Relaxed crystal structures

CaVO3 (Pnma), relaxed in PBEsol:
{"group": "Pnma", "cell": {"a": 5.307, "b": 7.479, "c": 5.262}, "sites": [["Ca", "4c", 0.034, 0.25, 0.4949], ["V", "4a", 0, 0, 0], ["O", "4c", 0.4902, 0.25, 0.5576], ["O", "8d", 0.2147, 0.5298, 0.7141]]}
